Relaxed structures from a DFT study of interstitial H at the 30° Shockley partial in Si (Fd-3m)

They can include metastable forms and reference structures, such as a clean host or a free molecule. Learned potentials proposed many of the starting structures, and made any amorphous part.

The defect in the dipole's cell (HSi576, net moment 1 μB), relaxed in r2SCAN:
577
Lattice="20.5541 -18.8822 0.9265 19.5229 18.8822 -0.7957 0 0 15.3992" pbc="T T T"
Si 11.993 9.03 -0.317
Si 27.568 9.822 -0.268
Si 16.5 5.887 -0.151
Si 25.383 6.671 -0.171
Si 25.362 9.019 -0.183
Si 14.233 9.811 -0.204
Si 14.258 12.18 -0.186
Si 16.551 3.531 -0.083
Si 23.227 3.528 -0.066
Si 23.173 5.881 -0.122
Si 18.726 6.667 -0.122
Si 18.707 9.023 -0.139
Si 20.931 9.806 -0.134
Si 20.94 12.162 -0.108
Si 23.159 12.948 -0.133
Si 16.502 12.951 -0.118
Si 23.195 15.305 -0.069
Si 21.019 2.74 -0.043
Si 16.562 15.31 -0.048
Si 18.804 16.105 -0.02
Si 12.38 -0.411 0.142
Si 18.918 -0.398 0.083
Si 14.552 0.389 0.07
Si 21.124 0.386 0.063
Si 12.422 -2.779 0.266
Si 25.746 -2.75 0.263
Si 28.086 -6.662 0.407
Si 10.288 -6.035 0.435
Si 10.284 -3.727 0.436
Si 30.321 -5.836 0.507
Si 30.324 -3.445 0.455
Si 8.048 -6.728 0.553
Si 5.878 -2.771 0.668
Si 32.597 -2.708 0.821
Si 5.955 -0.391 0.843
Si 3.792 0.41 0.932
Si 39.564 -0.41 1.063
Si 37.377 0.396 1.114
Si 4.066 2.764 1.159
Si 6.333 3.53 1.242
Si 32.847 -0.366 1.261
Si 6.377 5.895 1.319
Si 33.117 3.602 1.425
Si 33.134 5.943 1.475
Si 8.626 6.648 1.519
Si 28.685 6.748 1.632
Si 28.68 9.079 1.643
Si 10.876 9.841 1.58
Si 9.185 -0.623 1.716
Si 10.95 2.694 1.681
Si 30.905 2.882 1.653
Si 13.136 5.879 1.681
Si 26.498 5.902 1.748
Si 15.358 9.028 1.733
Si 13.174 3.516 1.763
Si 26.541 3.548 1.803
Si 19.843 5.881 1.813
Si 15.368 6.667 1.758
Si 22.06 6.664 1.803
Si 22.037 9.017 1.788
Si 17.591 9.807 1.782
Si 24.253 9.8 1.752
Si 24.254 12.149 1.775
Si 17.61 12.166 1.808
Si 19.839 12.951 1.827
Si 17.68 2.744 1.865
Si 24.343 2.747 1.864
Si 19.897 3.526 1.872
Si 19.892 15.308 1.896
Si 22.117 16.106 1.881
Si 15.599 -0.399 2.043
Si 22.25 -0.402 1.995
Si 28.836 -0.377 1.967
Si 11.246 0.368 2.038
Si 17.804 0.392 2.006
Si 24.444 0.393 1.973
Si 17.968 -16.117 2.09
Si 20.192 -15.32 2.075
Si 20.241 -12.963 2.149
Si 20.174 -3.537 2.117
Si 15.726 -2.753 2.13
Si 22.39 -2.755 2.125
Si 15.821 -12.158 2.202
Si 22.47 -12.179 2.167
Si 15.821 -9.809 2.229
Si 22.486 -9.82 2.197
Si 18.037 -9.027 2.192
Si 24.718 -9.041 2.245
Si 18.013 -6.674 2.181
Si 24.707 -6.679 2.225
Si 13.571 -5.903 2.243
Si 20.23 -5.892 2.172
Si 13.528 -3.55 2.193
Si 26.898 -3.527 2.226
Si 26.938 -5.891 2.304
Si 9.169 -2.883 2.327
Si 29.123 -2.705 2.31
Si 30.905 0.617 2.266
Si 29.201 -9.852 2.404
Si 11.386 -9.059 2.35
Si 11.375 -6.722 2.372
Si 31.451 -6.659 2.464
Si 6.941 -5.954 2.497
Si 6.96 -3.616 2.544
Si 33.7 -5.903 2.656
Si 33.746 -3.538 2.725
Si 7.254 0.365 2.696
Si 36.017 -2.775 2.81
Si 2.733 -0.408 2.853
Si 0.55 0.399 2.9
Si 36.308 -0.422 3.029
Si 34.145 0.379 3.107
Si 7.477 2.706 3.151
Si 34.204 2.761 3.299
Si 32.029 6.717 3.42
Si 9.748 3.433 3.537
Si 29.796 3.721 3.547
Si 9.753 5.824 3.478
Si 29.787 6.031 3.548
Si 11.993 9.029 3.532
Si 11.988 6.648 3.579
Si 14.233 9.81 3.646
Si 27.573 9.831 3.59
Si 14.318 2.737 3.73
Si 27.657 2.77 3.723
Si 16.495 5.884 3.701
Si 23.178 5.885 3.729
Si 18.721 6.665 3.73
Si 25.387 6.677 3.68
Si 18.706 9.023 3.712
Si 25.365 9.028 3.669
Si 20.931 9.807 3.717
Si 14.257 12.178 3.665
Si 20.945 12.164 3.743
Si 16.499 12.95 3.735
Si 23.168 12.951 3.717
Si 21.024 2.743 3.808
Si 16.544 3.526 3.769
Si 23.231 3.532 3.785
Si 16.556 15.308 3.808
Si 23.216 15.309 3.78
Si 18.795 16.104 3.834
Si 18.947 -0.396 3.928
Si 25.528 -0.397 3.926
Si 21.147 0.39 3.914
Si 27.705 0.402 3.865
Si 21.282 -16.115 3.991
Si 16.886 -15.314 4.039
Si 23.522 -15.32 4.019
Si 19.054 -2.75 4.031
Si 12.227 -0.427 4.048
Si 14.441 0.387 3.951
Si 16.918 -12.958 4.107
Si 23.578 -12.961 4.094
Si 19.138 -12.172 4.082
Si 19.145 -9.815 4.113
Si 21.369 -9.033 4.119
Si 21.349 -6.677 4.105
Si 16.902 -5.891 4.106
Si 23.575 -5.898 4.134
Si 16.847 -3.539 4.055
Si 23.523 -3.541 4.071
Si 12.416 -2.773 4.124
Si 25.743 -2.745 4.113
Si 25.819 -12.187 4.161
Si 12.509 -9.833 4.243
Si 25.844 -9.819 4.184
Si 14.713 -9.027 4.163
Si 14.692 -6.679 4.156
Si 28.084 -9.039 4.301
Si 28.092 -6.659 4.254
Si 10.243 -5.91 4.293
Si 10.225 -3.55 4.3
Si 30.346 -3.452 4.292
Si 8.041 -6.711 4.41
Si 30.331 -5.84 4.351
Si 5.919 -2.793 4.514
Si 32.634 -2.735 4.647
Si 6.133 -0.43 4.638
Si 3.925 0.391 4.747
Si 30.944 0.619 4.727
Si 39.525 -0.411 4.941
Si 33.001 -0.403 4.994
Si 37.345 0.396 4.995
Si 4.083 2.755 5.002
Si 6.346 3.519 5.077
Si 33.139 3.616 5.244
Si 6.385 5.888 5.16
Si 33.142 5.953 5.32
Si 30.938 2.874 5.376
Si 8.631 6.646 5.364
Si 10.875 9.841 5.429
Si 10.922 2.681 5.546
Si 13.127 5.87 5.535
Si 28.689 6.742 5.5
Si 28.683 9.073 5.502
Si 13.158 3.502 5.618
Si 26.546 3.545 5.649
Si 26.5 5.9 5.6
Si 15.361 6.661 5.61
Si 15.355 9.025 5.584
Si 22.036 9.017 5.639
Si 17.589 9.805 5.633
Si 24.251 9.799 5.604
Si 24.249 12.147 5.632
Si 29.001 -0.351 5.719
Si 17.683 2.746 5.713
Si 24.347 2.746 5.717
Si 19.899 3.528 5.721
Si 19.844 5.882 5.662
Si 22.06 6.665 5.653
Si 17.61 12.165 5.659
Si 19.84 12.952 5.676
Si 19.894 15.31 5.743
Si 22.123 16.107 5.724
Si 17.824 0.393 5.832
Si 24.446 0.393 5.844
Si 17.966 -16.115 5.946
Si 20.19 -15.316 5.93
Si 15.63 -0.4 5.851
Si 22.249 -0.401 5.863
Si 20.239 -12.959 6.001
Si 15.829 -12.152 6.046
Si 22.468 -12.172 6.019
Si 22.488 -9.813 6.047
Si 18.039 -9.024 6.043
Si 18.014 -6.672 6.034
Si 20.231 -5.89 6.024
Si 13.533 -3.554 6.042
Si 20.175 -3.536 5.969
Si 15.73 -2.753 5.972
Si 22.391 -2.754 5.977
Si 11.091 0.349 5.988
Si 15.824 -9.804 6.078
Si 24.721 -9.033 6.096
Si 24.716 -6.669 6.073
Si 13.576 -5.906 6.085
Si 26.95 -5.877 6.149
Si 26.92 -3.509 6.068
Si 29.157 -2.687 6.14
Si 11.387 -9.063 6.171
Si 11.379 -6.728 6.171
Si 29.202 -9.854 6.252
Si 31.448 -6.659 6.316
Si 9.144 -2.873 6.307
Si 6.935 -5.956 6.361
Si 6.943 -3.62 6.428
Si 33.698 -5.909 6.509
Si 33.744 -3.545 6.58
Si 36.006 -2.772 6.665
Si 2.775 -0.405 6.66
Si 0.579 0.397 6.726
Si 7.094 0.394 6.65
Si 36.22 -0.41 6.896
Si 9.144 -0.621 6.962
Si 34.041 0.417 6.952
Si 7.449 2.724 7.021
Si 34.178 2.781 7.145
Si 9.745 5.83 7.332
Si 32.029 6.726 7.264
Si 9.733 3.442 7.393
Si 29.843 3.593 7.357
Si 29.822 5.94 7.376
Si 11.984 6.65 7.43
Si 11.992 9.03 7.383
Si 27.569 9.82 7.443
Si 25.384 6.67 7.53
Si 25.363 9.019 7.519
Si 14.232 9.81 7.497
Si 14.257 12.178 7.517
Si 14.33 2.737 7.577
Si 27.671 2.765 7.567
Si 16.55 3.533 7.618
Si 23.228 3.529 7.634
Si 16.499 5.889 7.551
Si 23.174 5.882 7.58
Si 18.724 6.667 7.58
Si 18.706 9.024 7.563
Si 20.93 9.807 7.568
Si 20.939 12.163 7.595
Si 23.158 12.949 7.57
Si 16.499 12.954 7.585
Si 23.194 15.305 7.634
Si 25.639 -0.391 7.743
Si 27.862 0.415 7.665
Si 21.02 2.74 7.658
Si 16.556 15.314 7.658
Si 18.799 16.106 7.683
Si 21.288 -16.116 7.838
Si 12.379 -0.411 7.842
Si 18.917 -0.397 7.786
Si 14.55 0.389 7.771
Si 21.123 0.387 7.769
Si 16.874 -15.315 7.889
Si 23.529 -15.324 7.861
Si 23.58 -12.965 7.939
Si 19.135 -12.172 7.934
Si 16.841 -3.536 7.906
Si 23.535 -3.534 7.917
Si 19.049 -2.75 7.882
Si 16.914 -12.957 7.958
Si 25.823 -12.194 8.006
Si 19.147 -9.815 7.963
Si 25.845 -9.824 8.031
Si 14.709 -9.029 8.013
Si 21.371 -9.031 7.969
Si 14.683 -6.68 8.008
Si 21.356 -6.673 7.954
Si 16.894 -5.89 7.958
Si 23.582 -5.892 7.982
Si 12.422 -2.779 7.967
Si 25.761 -2.742 7.956
Si 12.494 -9.812 8.091
Si 28.083 -9.042 8.149
Si 28.089 -6.661 8.103
Si 10.288 -6.035 8.136
Si 10.284 -3.727 8.137
Si 30.334 -3.449 8.14
Si 30.326 -5.84 8.202
Si 8.049 -6.729 8.259
Si 5.877 -2.771 8.372
Si 32.614 -2.747 8.5
Si 5.955 -0.391 8.547
Si 3.791 0.41 8.639
Si 32.909 -0.408 8.828
Si 39.537 -0.407 8.775
Si 37.339 0.394 8.832
Si 4.064 2.764 8.861
Si 6.333 3.53 8.943
Si 6.376 5.894 9.019
Si 33.134 3.623 9.105
Si 33.138 5.958 9.167
Si 8.625 6.648 9.219
Si 30.928 2.9 9.297
Si 28.707 6.706 9.324
Si 28.691 9.047 9.341
Si 10.874 9.841 9.28
Si 9.187 -0.624 9.417
Si 30.941 0.611 9.411
Si 10.95 2.695 9.381
Si 13.136 5.88 9.382
Si 26.507 5.895 9.443
Si 15.356 9.031 9.436
Si 13.173 3.517 9.463
Si 26.549 3.542 9.492
Si 19.843 5.88 9.513
Si 15.366 6.669 9.46
Si 22.06 6.663 9.504
Si 22.038 9.016 9.489
Si 17.589 9.809 9.483
Si 24.254 9.799 9.453
Si 24.254 12.148 9.476
Si 17.607 12.168 9.511
Si 19.836 12.953 9.528
Si 17.68 2.744 9.565
Si 24.352 2.743 9.558
Si 19.897 3.526 9.571
Si 19.887 15.31 9.598
Si 22.113 16.106 9.582
Si 15.597 -0.4 9.743
Si 22.278 -0.401 9.686
Si 28.894 -0.393 9.669
Si 11.246 0.368 9.738
Si 17.802 0.391 9.707
Si 24.486 0.389 9.653
Si 17.958 -16.118 9.794
Si 20.186 -15.322 9.777
Si 20.237 -12.964 9.849
Si 20.179 -3.535 9.815
Si 15.725 -2.754 9.829
Si 22.396 -2.754 9.821
Si 15.827 -12.153 9.898
Si 22.468 -12.179 9.867
Si 15.824 -9.805 9.927
Si 22.486 -9.819 9.896
Si 18.039 -9.024 9.891
Si 24.719 -9.04 9.944
Si 18.016 -6.672 9.88
Si 24.71 -6.677 9.923
Si 13.57 -5.906 9.943
Si 20.233 -5.889 9.87
Si 13.527 -3.553 9.893
Si 26.907 -3.526 9.92
Si 11.388 -9.066 10.048
Si 26.942 -5.89 10.001
Si 9.17 -2.884 10.028
Si 29.141 -2.722 10.006
Si 29.199 -9.852 10.103
Si 11.375 -6.728 10.071
Si 31.446 -6.658 10.167
Si 6.942 -5.955 10.2
Si 6.961 -3.617 10.245
Si 33.695 -5.905 10.36
Si 33.738 -3.541 10.433
Si 7.258 0.366 10.396
Si 36.001 -2.768 10.515
Si 2.722 -0.407 10.555
Si 0.534 0.399 10.605
Si 36.212 -0.406 10.743
Si 34.017 0.41 10.789
Si 7.478 2.707 10.851
Si 34.171 2.778 11.001
Si 32.03 6.707 11.12
Si 9.748 3.434 11.237
Si 29.807 3.64 11.237
Si 9.752 5.825 11.178
Si 29.804 5.969 11.248
Si 11.992 9.031 11.233
Si 11.987 6.65 11.279
Si 14.23 9.815 11.349
Si 27.581 9.814 11.285
Si 14.318 2.736 11.429
Si 27.648 2.767 11.421
Si 16.494 5.884 11.401
Si 23.182 5.881 11.426
Si 18.721 6.665 11.429
Si 25.393 6.672 11.376
Si 18.706 9.022 11.411
Si 25.369 9.023 11.366
Si 20.93 9.807 11.416
Si 14.251 12.185 11.372
Si 20.945 12.164 11.441
Si 16.494 12.956 11.436
Si 23.168 12.95 11.416
Si 27.745 0.41 11.55
Si 21.028 2.741 11.504
Si 16.544 3.526 11.469
Si 23.236 3.527 11.48
Si 16.546 15.315 11.51
Si 23.216 15.308 11.478
Si 18.787 16.106 11.535
Si 18.955 -0.397 11.622
Si 25.563 -0.402 11.613
Si 21.159 0.388 11.603
Si 21.275 -16.116 11.693
Si 16.868 -15.319 11.741
Si 23.517 -15.322 11.719
Si 19.056 -2.751 11.729
Si 12.227 -0.428 11.748
Si 14.44 0.386 11.65
Si 16.91 -12.961 11.809
Si 23.574 -12.963 11.794
Si 19.132 -12.175 11.783
Si 19.143 -9.817 11.813
Si 21.367 -9.035 11.818
Si 21.349 -6.678 11.804
Si 16.901 -5.894 11.806
Si 23.575 -5.899 11.833
Si 16.848 -3.541 11.754
Si 23.525 -3.542 11.768
Si 12.416 -2.774 11.823
Si 25.748 -2.752 11.809
Si 25.817 -12.189 11.861
Si 12.506 -9.841 11.943
Si 25.841 -9.822 11.883
Si 14.711 -9.033 11.863
Si 14.691 -6.683 11.855
Si 28.081 -9.042 12.001
Si 28.087 -6.663 11.956
Si 10.245 -5.914 11.992
Si 10.226 -3.554 11.999
Si 30.333 -3.457 12.002
Si 8.045 -6.723 12.107
Si 30.324 -5.844 12.057
Si 5.919 -2.791 12.212
Si 6.134 -0.429 12.334
Si 32.609 -2.732 12.352
Si 3.926 0.392 12.441
Si 39.49 -0.407 12.639
Si 32.893 -0.39 12.697
Si 37.296 0.397 12.698
Si 4.084 2.756 12.7
Si 6.346 3.52 12.776
Si 6.385 5.888 12.86
Si 33.123 3.616 12.966
Si 33.137 5.952 13.028
Si 30.907 2.913 13.142
Si 8.631 6.646 13.064
Si 10.874 9.843 13.131
Si 10.923 2.681 13.245
Si 13.127 5.87 13.234
Si 28.701 6.713 13.198
Si 28.689 9.052 13.197
Si 13.159 3.502 13.317
Si 26.502 5.897 13.298
Si 15.361 6.661 13.309
Si 22.062 6.663 13.349
Si 15.355 9.024 13.283
Si 22.038 9.015 13.336
Si 17.589 9.805 13.331
Si 24.253 9.796 13.301
Si 24.25 12.145 13.329
Si 17.685 2.744 13.41
Si 24.345 2.743 13.415
Si 19.901 3.526 13.417
Si 26.542 3.545 13.351
Si 19.845 5.881 13.359
Si 17.61 12.165 13.355
Si 19.841 12.952 13.373
Si 19.895 15.31 13.439
Si 22.123 16.107 13.421
Si 15.632 -0.401 13.548
Si 28.845 -0.389 13.485
Si 17.828 0.392 13.527
Si 24.455 0.388 13.532
Si 30.93 0.616 13.45
Si 17.948 -16.118 13.649
Si 20.178 -15.32 13.63
Si 22.255 -0.403 13.554
Si 20.232 -12.963 13.701
Si 22.462 -12.177 13.719
Si 22.482 -9.818 13.747
Si 18.037 -9.026 13.743
Si 18.013 -6.673 13.734
Si 20.23 -5.892 13.723
Si 13.534 -3.556 13.741
Si 20.175 -3.537 13.667
Si 15.731 -2.755 13.671
Si 22.391 -2.756 13.674
Si 11.091 0.349 13.688
Si 15.824 -12.155 13.751
Si 15.822 -9.806 13.78
Si 24.716 -9.04 13.796
Si 24.706 -6.679 13.774
Si 13.575 -5.909 13.785
Si 26.899 -3.53 13.773
Si 11.388 -9.069 13.872
Si 11.379 -6.732 13.871
Si 26.938 -5.893 13.852
Si 29.127 -2.714 13.854
Si 29.201 -9.853 13.952
Si 31.445 -6.657 14.02
Si 9.144 -2.873 14.005
Si 6.936 -5.958 14.054
Si 6.944 -3.621 14.123
Si 33.69 -5.891 14.215
Si 33.727 -3.52 14.293
Si 2.776 -0.405 14.349
Si 7.095 0.395 14.347
Si 35.997 -2.766 14.37
Si 0.581 0.398 14.41
Si 36.191 -0.405 14.62
Si 9.144 -0.621 14.66
Si 33.991 0.393 14.701
Si 7.45 2.725 14.72
H 31.203 0.577 14.932
Si 34.162 2.764 14.861
Si 9.746 5.831 15.031
Si 32.024 6.723 14.976
Si 9.733 3.443 15.093
Si 29.822 3.618 15.118
Si 29.808 5.957 15.114
Si 11.984 6.65 15.129
Si 14.332 2.736 15.275
Si 27.651 2.767 15.276
Si 27.762 0.412 15.404
Si 21.288 -16.116 15.533
Si 25.575 -0.399 15.473
Si 16.859 -15.321 15.596
Si 23.528 -15.324 15.558
Si 23.58 -12.965 15.637
Si 19.13 -12.176 15.635
Si 16.841 -3.537 15.605
Si 23.524 -3.541 15.619
Si 19.049 -2.751 15.581
Si 16.908 -12.963 15.661
Si 25.823 -12.194 15.705
Si 19.143 -9.819 15.664
Si 25.843 -9.826 15.731
Si 14.707 -9.03 15.715
Si 21.367 -9.035 15.669
Si 14.682 -6.681 15.708
Si 21.35 -6.678 15.654
Si 16.893 -5.89 15.657
Si 23.575 -5.898 15.684
Si 12.493 -9.814 15.796
Si 28.082 -9.043 15.85
